Relaxed structures from a DFT study of interstitial Si at the Si core of the Frank partial of vacancy type in SiC (P63mc)

They can include metastable forms and reference structures, such as a clean host or a free molecule. Learned potentials proposed many of the starting structures, and made any amorphous part.

The defect in the dipole's cell (C360Si361), relaxed in r2SCAN:
721
Lattice="15.9459 -19.0004 0.0069 16.0182 19.0004 0.1043 0 0 12.3107" pbc="T T T"
Si 21.26 -10.895 0.046
C 15.935 -9.06 0.032
Si 19.47 -8.436 0.049
C 14.196 -6.476 0.049
C 21.246 -9.007 0.053
C 19.478 -6.548 0.069
Si 15.983 -5.923 0.066
Si 21.233 -5.875 0.071
C 16.034 -4.055 0.099
C 21.255 -4.006 0.086
C 10.708 -3.701 0.067
Si 17.799 -3.437 0.102
Si 12.549 -3.332 0.1
C 17.883 -1.565 0.137
Si 21.386 -0.919 0.124
C 8.989 2.855 0.121
C 19.506 3.417 0.142
Si 16.039 4.048 0.147
Si 21.26 3.986 0.13
C 10.688 5.588 0.118
Si 7.113 5.731 0.07
C 21.28 5.85 0.098
C 16.014 5.92 0.121
Si 12.458 6.355 0.12
Si 17.773 6.565 0.111
C 7.119 7.635 0.07
C 12.466 8.231 0.1
C 17.769 8.456 0.09
Si 10.654 8.65 0.093
Si 15.993 9.063 0.093
C 10.655 10.526 0.077
Si 14.175 11.517 0.081
C 12.695 -1.509 0.181
Si 10.982 -0.874 0.233
Si 16.142 -0.937 0.151
C 16.134 0.926 0.183
Si 14.397 1.544 0.202
Si 19.569 1.547 0.197
C 14.3 3.401 0.159
Si 10.736 3.731 0.154
C 11.046 0.913 0.292
C 21.327 0.914 0.259
Si 9.224 1.018 0.399
Si 6.35 0.232 1.227
C 25.296 0.456 1.347
C 7.993 -3.311 1.408
Si 4.447 -2.302 1.424
C 4.486 -0.355 1.352
Si 0.791 0.33 1.441
C 16.782 -16.744 1.478
C 18.615 -14.197 1.524
C 13.232 -14.012 1.507
Si 15.033 -13.47 1.518
C 15.04 -11.553 1.545
C 9.723 -11.07 1.524
Si 13.285 -10.801 1.54
C 7.939 -8.372 1.502
Si 11.512 -8.129 1.54
C 6.158 -5.667 1.48
Si 7.964 -5.215 1.464
C 2.616 -2.899 1.455
Si 24.259 -1.114 1.531
Si 27.215 0.558 1.515
C 6.346 2.281 1.482
Si 2.663 2.881 1.475
Si 20.403 -13.522 1.551
C 20.396 -11.593 1.576
Si 18.605 -10.994 1.564
C 18.595 -9.094 1.581
C 13.265 -8.912 1.556
C 23.918 -8.766 1.603
Si 16.829 -8.449 1.578
Si 22.114 -8.318 1.595
C 16.844 -6.561 1.602
C 22.114 -6.449 1.606
C 11.519 -6.251 1.557
Si 18.61 -5.936 1.61
Si 13.339 -5.822 1.59
Si 23.863 -5.73 1.598
C 18.651 -4.063 1.634
C 13.399 -3.976 1.635
C 23.847 -3.908 1.591
Si 15.185 -3.415 1.643
Si 20.403 -3.407 1.632
Si 9.813 -3.008 1.609
Si 25.502 -3.002 1.588
C 29.099 -2.933 1.583
C 30.904 -0.296 1.563
C 27.37 2.555 1.578
Si 29.193 3.052 1.588
Si 8.037 3.297 1.634
Si 23.881 3.806 1.572
C 8.026 5.204 1.621
C 23.932 5.656 1.585
Si 25.747 6.039 1.614
Si 9.774 6.077 1.649
Si 20.415 6.51 1.635
C 9.79 7.959 1.633
Si 7.976 8.355 1.608
C 15.122 8.41 1.636
C 20.415 8.393 1.619
Si 23.988 8.741 1.609
Si 13.326 8.92 1.636
Si 18.653 9.076 1.625
C 13.313 10.818 1.619
C 18.637 10.976 1.61
Si 11.505 11.273 1.609
Si 22.196 11.424 1.604
Si 16.853 11.628 1.611
C 11.489 13.19 1.596
C 16.833 13.553 1.596
Si 13.209 14.071 1.595
Si 18.629 14.176 1.585
Si 14.964 16.76 1.57
C 15.284 -1.553 1.688
C 20.512 -1.545 1.66
Si 13.555 -0.917 1.718
Si 18.747 -0.939 1.676
C 18.717 0.925 1.726
Si 16.973 1.557 1.716
C 11.684 3.311 1.704
C 16.904 3.433 1.687
C 22.098 3.362 1.676
Si 13.415 3.978 1.694
Si 18.649 4.051 1.678
C 13.374 5.828 1.663
C 18.644 5.928 1.651
Si 15.127 6.525 1.656
C 9.95 -1.18 1.802
C 13.574 0.922 1.75
Si 11.833 1.498 1.805
Si 22.187 1.516 1.858
C 8.764 -0.071 2.046
C 7.279 -0.558 2.612
Si 24.487 1.282 2.834
Si 7.174 -2.506 2.903
Si 3.56 0.307 2.927
C 14.039 -16.677 3.017
Si 15.871 -16.088 3.023
Si 8.842 -7.835 3.041
C 8.829 -5.938 3.02
Si 5.304 -4.942 3.012
C 5.336 -2.999 2.974
C 1.714 -0.32 2.97
C 3.582 2.239 3.006
Si 5.401 2.904 3.03
C 15.91 -14.161 3.053
Si 17.71 -13.551 3.066
Si 12.379 -13.274 3.051
C 17.713 -11.632 3.095
C 12.38 -11.361 3.073
Si 15.941 -10.958 3.089
Si 21.259 -10.893 3.122
Si 10.633 -10.543 3.063
C 15.934 -9.064 3.108
C 21.247 -9.005 3.128
C 10.598 -8.656 3.072
Si 14.178 -8.352 3.101
Si 19.471 -8.436 3.125
Si 24.793 -8.06 3.142
C 14.196 -6.477 3.126
C 19.48 -6.548 3.145
C 24.795 -6.188 3.137
Si 15.982 -5.923 3.143
Si 21.235 -5.872 3.147
Si 10.658 -5.562 3.095
Si 26.516 -5.287 3.139
C 10.708 -3.701 3.144
C 26.491 -3.354 3.132
Si 22.997 -3.325 3.129
Si 28.15 -2.336 3.123
C 23.172 -1.427 3.094
C 28.063 -0.257 3.071
Si 29.961 0.367 3.097
C 24.703 3.105 3.085
Si 26.543 3.351 3.122
C 5.379 4.866 3.082
C 26.597 5.275 3.142
Si 7.113 5.734 3.146
Si 23.069 6.343 3.134
C 7.12 7.64 3.143
C 23.071 8.217 3.144
C 10.657 10.541 3.147
C 21.298 10.853 3.145
Si 19.531 11.59 3.145
C 14.135 13.488 3.14
C 19.519 13.511 3.127
Si 15.917 14.188 3.132
C 15.887 16.12 3.116
Si 17.715 16.754 3.098
C 16.034 -4.054 3.176
C 21.257 -4.004 3.162
Si 17.798 -3.436 3.178
Si 12.549 -3.332 3.178
C 17.884 -1.564 3.211
Si 16.142 -0.936 3.227
Si 21.373 -0.914 3.209
C 8.989 2.855 3.198
C 14.301 3.402 3.236
C 19.496 3.42 3.221
Si 10.736 3.732 3.231
Si 16.039 4.049 3.223
Si 21.248 3.996 3.21
C 10.689 5.588 3.194
C 16.014 5.922 3.197
C 21.274 5.858 3.175
Si 12.457 6.358 3.197
Si 17.772 6.567 3.188
C 12.464 8.235 3.177
C 17.766 8.46 3.167
Si 10.654 8.66 3.167
Si 21.316 8.963 3.154
Si 15.988 9.071 3.17
C 15.968 10.976 3.153
Si 14.167 11.541 3.152
C 12.695 -1.509 3.258
Si 10.982 -0.874 3.31
C 16.137 0.927 3.257
C 21.282 0.915 3.35
Si 14.398 1.544 3.277
Si 19.548 1.549 3.279
C 11.046 0.913 3.369
Si 9.225 1.017 3.477
Si 6.35 0.231 4.305
C 4.486 -0.356 4.431
C 25.253 0.47 4.426
Si 7.964 -5.216 4.542
C 7.993 -3.311 4.486
C 2.612 -2.898 4.535
Si 4.445 -2.303 4.504
Si 0.779 0.33 4.518
C 16.777 -16.745 4.557
C 18.613 -14.198 4.601
C 13.229 -14.016 4.585
Si 15.029 -13.474 4.596
Si 20.402 -13.523 4.627
C 15.039 -11.555 4.622
C 9.723 -11.069 4.595
Si 18.604 -10.995 4.64
Si 13.284 -10.802 4.615
C 13.265 -8.912 4.632
C 7.939 -8.372 4.579
Si 11.512 -8.13 4.617
C 11.519 -6.251 4.634
C 6.158 -5.667 4.558
Si 24.237 -1.103 4.611
C 30.882 -0.296 4.641
Si 27.176 0.551 4.586
C 6.346 2.28 4.559
C 27.359 2.55 4.648
Si 2.659 2.88 4.553
Si 23.871 3.82 4.64
C 20.395 -11.594 4.652
C 18.594 -9.095 4.656
C 23.918 -8.767 4.677
Si 16.828 -8.45 4.653
Si 22.113 -8.318 4.671
C 16.843 -6.562 4.677
C 22.114 -6.449 4.683
Si 18.609 -5.936 4.686
Si 13.339 -5.822 4.667
Si 23.861 -5.727 4.676
C 18.648 -4.063 4.71
C 13.399 -3.976 4.712
C 23.843 -3.906 4.67
Si 15.185 -3.414 4.72
Si 20.398 -3.407 4.707
Si 9.813 -3.008 4.687
Si 25.493 -2.991 4.676
C 29.09 -2.927 4.681
C 20.499 -1.546 4.74
Si 29.182 3.045 4.664
Si 8.037 3.296 4.711
C 22.088 3.373 4.748
C 8.026 5.204 4.696
C 23.928 5.668 4.658
C 13.374 5.827 4.738
C 18.643 5.93 4.729
Si 25.746 6.039 4.676
Si 9.774 6.077 4.724
Si 15.127 6.525 4.733
Si 20.414 6.512 4.714
C 9.79 7.958 4.705
Si 7.976 8.355 4.683
C 15.122 8.412 4.713
C 20.414 8.395 4.697
Si 23.987 8.741 4.685
Si 13.325 8.923 4.711
Si 18.652 9.077 4.702
C 13.313 10.823 4.691
C 18.635 10.977 4.687
Si 11.504 11.275 4.683
Si 22.195 11.424 4.681
Si 16.851 11.631 4.688
C 11.487 13.193 4.671
C 16.829 13.556 4.674
Si 13.202 14.081 4.676
Si 18.627 14.176 4.663
Si 14.953 16.762 4.657
C 15.284 -1.552 4.765
Si 13.556 -0.917 4.795
Si 18.74 -0.937 4.755
C 13.575 0.923 4.827
C 18.702 0.926 4.808
Si 16.966 1.558 4.796
C 11.684 3.311 4.781
C 16.901 3.434 4.765
Si 13.415 3.978 4.77
Si 18.646 4.053 4.757
C 9.95 -1.18 4.879
Si 11.834 1.498 4.882
Si 22.169 1.522 4.924
C 8.765 -0.071 5.123
C 7.28 -0.558 5.69
Si 24.437 1.306 5.896
Si 7.174 -2.506 5.98
C 1.705 -0.32 6.047
Si 3.556 0.307 6.004
C 14.034 -16.668 6.097
Si 15.869 -16.085 6.102
C 15.911 -14.158 6.131
Si 17.711 -13.549 6.143
Si 12.379 -13.262 6.124
C 12.382 -11.353 6.15
Si 10.633 -10.544 6.138
C 10.597 -8.657 6.149
Si 8.842 -7.835 6.119
C 8.829 -5.938 6.098
Si 5.304 -4.942 6.09
C 5.337 -2.999 6.051
C 3.582 2.238 6.082
Si 5.4 2.904 6.106
C 24.694 3.127 6.148
C 17.714 -11.631 6.172
Si 15.942 -10.955 6.165
Si 21.259 -10.895 6.198
C 15.934 -9.062 6.185
C 21.245 -9.008 6.203
Si 14.178 -8.351 6.178
Si 19.469 -8.437 6.2
Si 24.791 -8.07 6.218
C 14.196 -6.476 6.203
C 19.476 -6.549 6.22
C 24.79 -6.199 6.214
Si 15.982 -5.923 6.219
Si 21.23 -5.874 6.222
Si 10.659 -5.562 6.173
Si 26.513 -5.308 6.221
C 21.249 -4.008 6.237
C 10.708 -3.7 6.222
C 26.479 -3.37 6.22
Si 22.987 -3.327 6.204
Si 28.123 -2.335 6.229
C 23.16 -1.429 6.173
C 28.046 -0.228 6.169
Si 29.945 0.374 6.18
Si 26.526 3.401 6.167
C 5.379 4.864 6.158
C 26.593 5.305 6.205
Si 7.113 5.731 6.221
Si 23.071 6.344 6.212
C 7.119 7.634 6.217
C 23.073 8.218 6.223
C 17.768 8.459 6.245
Si 10.654 8.65 6.24
Si 21.317 8.963 6.233
Si 15.99 9.067 6.248
C 10.654 10.525 6.216
C 21.298 10.853 6.223
C 15.971 10.971 6.229
Si 14.169 11.528 6.226
Si 19.531 11.589 6.222
C 14.138 13.473 6.21
C 19.519 13.51 6.204
Si 15.914 14.187 6.211
C 15.873 16.121 6.203
Si 17.707 16.754 6.179
C 16.033 -4.055 6.253
Si 17.797 -3.437 6.255
Si 12.55 -3.332 6.255
C 17.88 -1.565 6.29
C 12.696 -1.509 6.336
Si 16.139 -0.936 6.306
Si 21.366 -0.911 6.284
C 16.131 0.927 6.336
C 8.989 2.855 6.276
C 14.3 3.402 6.314
C 19.496 3.421 6.299
Si 10.736 3.731 6.308
Si 16.037 4.049 6.301
Si 21.25 3.996 6.286
C 10.688 5.587 6.271
C 16.014 5.921 6.274
C 21.275 5.858 6.255
Si 12.458 6.355 6.273
Si 17.772 6.566 6.266
C 12.466 8.231 6.253
Si 10.983 -0.874 6.388
C 11.047 0.913 6.447
C 21.274 0.918 6.427
Si 14.395 1.544 6.356
Si 19.542 1.55 6.357
Si 9.225 1.017 6.554
Si 6.35 0.231 7.381
C 4.485 -0.356 7.507
C 25.217 0.514 7.478
C 16.781 -16.74 7.633
C 6.158 -5.667 7.635
Si 7.964 -5.216 7.619
C 7.993 -3.312 7.563
C 2.614 -2.9 7.61
Si 4.446 -2.303 7.58
Si 0.775 0.332 7.596
Si 27.177 0.727 7.624
C 6.345 2.28 7.636
Si 2.662 2.881 7.629
C 18.616 -14.195 7.678
C 13.236 -13.99 7.66
Si 15.036 -13.459 7.673
Si 20.404 -13.522 7.704
C 20.397 -11.593 7.729
C 15.043 -11.545 7.7
C 9.725 -11.068 7.674
Si 18.607 -10.992 7.717
Si 13.287 -10.797 7.692
C 18.595 -9.093 7.734
C 13.265 -8.909 7.71
C 23.911 -8.786 7.748
C 7.939 -8.372 7.658
Si 16.829 -8.448 7.73
Si 22.109 -8.326 7.747
Si 11.512 -8.13 7.694
C 11.518 -6.251 7.712
Si 13.339 -5.822 7.745
C 23.82 -3.926 7.743
Si 24.263 -1.105 7.671
C 30.869 -0.289 7.724
C 27.345 2.659 7.686
Si 29.191 3.084 7.737
Si 23.88 3.817 7.717
C 23.932 5.665 7.741
Si 11.512 11.233 7.747
C 11.493 13.123 7.733
C 16.831 13.55 7.749
Si 13.2 14.023 7.748
Si 18.628 14.174 7.74
C 16.843 -6.561 7.755
C 22.103 -6.459 7.758
Si 18.608 -5.937 7.763
Si 23.848 -5.748 7.751
C 18.646 -4.065 7.789
C 13.399 -3.976 7.79
Si 15.185 -3.415 7.799
Si 20.396 -3.409 7.783
Si 9.814 -3.008 7.764
Si 25.482 -3.045 7.765
C 29.066 -2.978 7.769
C 15.284 -1.552 7.844
C 20.495 -1.549 7.816
Si 18.737 -0.938 7.833
Si 8.037 3.296 7.788
C 16.901 3.433 7.843
C 22.098 3.365 7.826
Si 13.415 3.977 7.849
Si 18.646 4.053 7.836
C 8.025 5.204 7.774
C 13.375 5.826 7.816
C 18.644 5.929 7.808
Si 25.749 6.041 7.755
Si 9.775 6.075 7.802
Si 15.13 6.52 7.811
Si 20.416 6.51 7.793
C 9.791 7.955 7.783
Si 7.974 8.344 7.757
C 15.127 8.404 7.79
C 20.416 8.394 7.776
Si 23.988 8.74 7.764
Si 13.332 8.909 7.788
Si 18.653 9.075 7.78
C 13.323 10.801 7.768
C 18.637 10.975 7.765
Si 22.196 11.424 7.759
Si 16.852 11.626 7.765
Si 14.933 16.759 7.752
Si 13.556 -0.917 7.873
C 13.575 0.923 7.906
C 18.697 0.925 7.886
Si 16.963 1.558 7.874
C 11.683 3.311 7.859
C 9.95 -1.18 7.957
Si 11.833 1.498 7.961
Si 22.165 1.514 7.997
C 8.765 -0.071 8.201
C 7.279 -0.558 8.767
Si 24.428 1.306 8.978
C 5.337 -2.999 9.128
Si 7.174 -2.506 9.058
C 1.709 -0.322 9.12
Si 3.558 0.307 9.079
C 14.077 -16.602 9.171
Si 15.89 -16.051 9.176
C 15.927 -14.134 9.208
Si 17.72 -13.538 9.221
Si 12.385 -13.252 9.203
C 12.384 -11.348 9.228
Si 15.946 -10.95 9.243
Si 10.634 -10.543 9.217
C 10.597 -8.656 9.227
Si 8.842 -7.835 9.197
C 8.829 -5.938 9.176
Si 5.304 -4.942 9.167
C 23.162 -1.429 9.234
C 28.105 0.305 9.231
C 3.583 2.239 9.159
Si 5.4 2.904 9.184
C 24.71 3.119 9.24
C 5.379 4.865 9.237
C 17.72 -11.623 9.25
Si 21.26 -10.896 9.277
C 15.935 -9.059 9.263
C 21.245 -9.009 9.284
Si 14.178 -8.35 9.256
Si 19.469 -8.437 9.28
Si 24.773 -8.112 9.296
C 14.196 -6.476 9.282
C 19.476 -6.55 9.3
C 24.752 -6.266 9.29
Si 15.983 -5.923 9.298
Si 21.23 -5.877 9.301
Si 10.658 -5.562 9.251
Si 26.473 -5.486 9.287
C 16.033 -4.055 9.332
C 21.247 -4.009 9.317
C 10.708 -3.701 9.3
C 26.395 -3.679 9.271
Si 17.798 -3.437 9.335
Si 12.549 -3.332 9.333
Si 22.983 -3.333 9.276
Si 29.972 0.458 9.258
Si 26.537 3.407 9.257
C 26.601 5.305 9.298
C 10.688 5.586 9.349
Si 7.113 5.731 9.3
C 21.279 5.852 9.334
Si 23.074 6.341 9.293
Si 17.773 6.564 9.344
C 7.12 7.635 9.299
C 12.468 8.226 9.332
C 23.074 8.216 9.302
C 17.77 8.456 9.324
Si 10.656 8.645 9.322
Si 21.318 8.962 9.311
Si 15.993 9.062 9.325
C 10.654 10.52 9.301
C 21.299 10.853 9.301
C 15.974 10.964 9.308
Si 14.172 11.513 9.305
Si 19.532 11.588 9.3
C 14.14 13.452 9.291
C 19.52 13.509 9.282
Si 15.915 14.175 9.285
C 15.886 16.11 9.268
Si 17.713 16.752 9.251
Si 28.035 -2.765 9.354
C 17.882 -1.565 9.371
C 12.695 -1.509 9.414
Si 16.141 -0.937 9.385
Si 21.361 -0.916 9.355
C 16.134 0.927 9.418
Si 14.397 1.544 9.436
Si 19.538 1.547 9.432
C 8.989 2.855 9.354
C 14.3 3.401 9.392
C 19.5 3.419 9.377
Si 10.736 3.73 9.387
Si 16.038 4.047 9.38
Si 21.257 3.988 9.363
C 16.015 5.918 9.353
Si 12.459 6.352 9.352
Si 10.982 -0.874 9.466
Si 26.673 -0.924 9.462
C 11.046 0.913 9.525
C 21.267 0.91 9.495
Si 9.225 1.017 9.632
Si 6.35 0.231 10.459
C 25.346 0.397 10.5
C 7.993 -3.311 10.641
C 4.486 -0.356 10.584
C 16.784 -16.739 10.709
C 13.245 -13.977 10.742
C 7.94 -8.372 10.735
C 6.158 -5.667 10.713
Si 7.964 -5.215 10.697
C 2.615 -2.9 10.686
Si 4.447 -2.303 10.657
Si 24.227 -1.132 10.724
Si 0.784 0.33 10.669
C 6.346 2.281 10.715
Si 2.664 2.882 10.708
C 18.618 -14.194 10.756
Si 15.045 -13.45 10.751
Si 20.405 -13.521 10.784
C 20.398 -11.593 10.809
C 15.046 -11.54 10.778
C 9.726 -11.069 10.754
Si 18.608 -10.991 10.797
Si 13.287 -10.796 10.772
C 18.596 -9.093 10.814
C 13.265 -8.909 10.789
C 23.911 -8.786 10.842
Si 16.829 -8.448 10.81
Si 22.11 -8.325 10.829
Si 11.512 -8.13 10.773
C 16.843 -6.561 10.834
C 22.106 -6.455 10.84
C 11.518 -6.251 10.79
Si 18.61 -5.937 10.843
Si 13.339 -5.822 10.823
Si 23.853 -5.746 10.828
C 23.827 -3.916 10.821
Si 25.514 -3.074 10.787
Si 9.813 -3.008 10.842
C 30.885 -0.296 10.786
Si 27.383 0.828 10.847
Si 29.226 3.111 10.822
Si 23.888 3.812 10.799
C 23.935 5.66 10.823
Si 25.75 6.041 10.841
Si 7.974 8.344 10.844
Si 23.988 8.74 10.843
C 18.637 10.974 10.843
Si 22.196 11.424 10.837
Si 16.852 11.623 10.843
C 11.494 13.125 10.839
C 16.831 13.549 10.827
Si 13.221 13.997 10.849
Si 18.628 14.174 10.817
Si 14.953 16.742 10.795
C 18.649 -4.064 10.868
C 13.399 -3.976 10.868
Si 15.185 -3.415 10.877
Si 20.4 -3.41 10.865
C 29.12 -3.046 10.852
C 15.284 -1.553 10.922
C 20.506 -1.548 10.898
Si 18.744 -0.94 10.913
C 27.37 2.7 10.851
Si 8.037 3.296 10.867
C 11.683 3.311 10.938
C 16.904 3.432 10.922
C 22.11 3.352 10.903
Si 13.415 3.977 10.927
Si 18.649 4.051 10.913
C 8.025 5.204 10.853
C 13.375 5.825 10.896
C 18.645 5.927 10.886
Si 9.775 6.075 10.881
Si 15.129 6.52 10.889
Si 20.417 6.508 10.87
C 9.791 7.955 10.865
C 15.127 8.403 10.869
C 20.417 8.392 10.853
Si 13.332 8.909 10.867
Si 18.654 9.074 10.858
C 13.324 10.801 10.85
Si 11.512 11.234 10.852
C 9.95 -1.18 11.035
Si 13.555 -0.917 10.951
C 13.574 0.922 10.984
C 18.709 0.924 10.969
Si 11.833 1.498 11.039
Si 22.202 1.501 11.039
Si 16.969 1.557 10.956
C 8.764 -0.071 11.279
C 7.279 -0.558 11.845
Si 7.174 -2.506 12.136
Si 24.554 1.256 12.064
C 14.053 -16.656 12.248
Si 5.304 -4.942 12.245
C 5.337 -2.999 12.206
C 1.713 -0.32 12.198
Si 3.56 0.307 12.158
C 3.584 2.239 12.238
Si 15.883 -16.077 12.254
C 15.917 -14.152 12.285
Si 17.715 -13.546 12.299
Si 12.384 -13.258 12.288
C 17.716 -11.628 12.328
C 12.382 -11.352 12.307
Si 15.944 -10.953 12.324
Si 10.633 -10.544 12.298
C 10.597 -8.657 12.306
Si 14.178 -8.351 12.335
Si 8.842 -7.835 12.274
C 8.828 -5.938 12.253
Si 10.658 -5.562 12.328
C 26.487 -3.373 12.35
Si 28.151 -2.361 12.332
C 23.197 -1.439 12.32
C 28.128 -0.192 12.309
Si 29.997 0.384 12.336
Si 5.401 2.904 12.263
C 24.711 3.089 12.318
C 5.379 4.865 12.316
C 15.887 16.115 12.342
Si 17.715 16.753 12.328
Si 24.791 -8.071 12.374
C 24.791 -6.197 12.368
Si 26.518 -5.316 12.367
Si 22.997 -3.338 12.362
Si 26.543 3.411 12.388
C 26.595 5.305 12.39
Si 23.074 6.34 12.37
C 23.074 8.215 12.379
Si 21.318 8.962 12.388
C 21.298 10.853 12.378
C 15.975 10.965 12.387
Si 19.532 11.588 12.378
C 14.149 13.449 12.386
C 19.52 13.509 12.359
Si 15.919 14.179 12.365
